Relaxed structures: GaN/In0.375Ga0.625N on In0.125Ga0.875N(10−10)

Each layer is strained to the substrate's lattice, and an alloy is one quasirandom cell.

A superlattice of the two layers (Ga52In12N64), relaxed in r2SCAN:
128
Lattice="10.496 0 0 0 6.454 0 0 0 22.6656" pbc="T T T"
N 5.89 1.611 0.845
N 0.629 1.595 0.867
Ga 3.919 1.59 0.879
Ga 9.153 1.624 0.909
Ga 9.204 4.822 0.938
N 0.673 4.85 0.885
Ga 3.885 4.86 0.913
N 5.832 4.841 1.016
Ga 1.297 0.006 1.802
N 3.256 0.012 1.823
Ga 6.535 0.013 1.817
Ga 1.296 3.213 1.778
N 3.259 3.212 1.777
Ga 6.534 3.212 1.815
N 8.507 3.224 1.822
N 8.508 6.45 1.789
N 0.634 0 3.638
Ga 9.159 0 3.626
N 0.642 3.223 3.628
Ga 3.911 3.222 3.629
Ga 9.164 3.223 3.641
Ga 3.918 0.004 3.65
N 5.886 0.012 3.658
N 5.88 3.214 3.655
Ga 1.293 1.611 4.54
N 3.26 1.615 4.547
N 8.508 1.61 4.52
Ga 1.294 4.84 4.535
N 3.264 4.837 4.539
Ga 6.534 4.839 4.541
N 8.505 4.841 4.515
Ga 6.539 1.614 4.56
Ga 9.167 1.611 6.344
Ga 9.164 4.842 6.341
N 0.641 1.609 6.383
Ga 3.915 1.613 6.387
N 5.883 1.613 6.397
N 0.641 4.844 6.379
Ga 3.916 4.841 6.383
N 5.884 4.841 6.388
N 8.511 -0.001 7.218
N 8.51 3.226 7.216
Ga 6.54 0 7.29
Ga 1.296 3.227 7.274
N 3.263 3.228 7.285
Ga 6.541 3.227 7.286
Ga 1.296 6.453 7.295
N 3.263 6.453 7.298
Ga 9.173 0.002 9.038
Ga 9.168 3.225 9.039
Ga 3.921 0.001 9.144
N 5.877 0.004 9.133
N 0.647 3.226 9.111
Ga 3.927 3.227 9.121
N 5.882 3.225 9.13
N 0.656 0 9.161
N 8.47 1.608 9.871
N 8.47 4.846 9.863
Ga 1.337 1.638 10.04
Ga 6.52 1.615 10.04
Ga 1.337 4.815 10.036
Ga 6.521 4.841 10.021
N 3.302 1.628 10.058
N 3.299 4.828 10.052
Ga 3.982 1.632 11.908
N 5.941 1.609 11.933
In 9.144 1.618 11.877
N 0.767 1.736 11.886
N 0.768 4.716 11.882
Ga 3.98 4.826 11.898
In 9.147 4.836 11.865
N 5.937 4.852 11.891
N 3.427 0 12.76
Ga 1.438 3.227 12.907
N 3.386 3.231 12.927
N 8.348 3.23 12.908
Ga 6.45 3.252 12.901
Ga 6.549 6.435 12.901
In 1.321 6.451 12.929
N 8.5 6.451 13.056
N 6.005 6.359 14.747
N 0.883 3.228 14.82
In 9.252 3.249 14.78
N 5.838 3.342 14.762
In 3.921 6.439 14.813
Ga 3.902 3.249 14.862
Ga 9.186 6.439 14.873
N 0.676 6.441 14.966
N 8.628 1.543 15.803
In 6.529 1.635 15.816
Ga 6.538 4.844 15.793
N 8.463 4.912 15.793
Ga 1.361 1.609 15.854
N 3.313 1.699 15.901
Ga 1.358 4.837 15.867
N 3.283 4.759 15.919
N 0.802 1.511 17.71
Ga 3.989 4.836 17.74
N 5.951 4.834 17.725
N 0.748 4.942 17.704
Ga 3.948 1.621 17.764
N 5.889 1.627 17.846
In 9.182 1.594 17.811
In 9.123 4.855 17.782
N 3.421 3.242 18.645
Ga 1.429 6.443 18.718
N 3.375 6.443 18.745
Ga 6.437 0.009 18.764
N 8.335 0 18.847
In 1.32 3.237 18.797
Ga 6.54 3.221 18.77
N 8.491 3.225 18.969
N 5.826 0.1 20.622
N 6.007 3.144 20.616
N 0.846 6.448 20.617
Ga 3.881 0.013 20.68
In 9.219 0.015 20.727
In 3.916 3.213 20.692
N 0.653 3.213 20.831
Ga 9.171 3.212 20.796
Ga 6.545 1.614 21.637
N 3.233 1.511 21.729
Ga 1.308 1.581 21.692
Ga 1.309 4.857 21.692
N 3.261 4.939 21.727
In 6.546 4.865 21.683
N 8.482 1.693 21.772
N 8.649 4.756 21.785
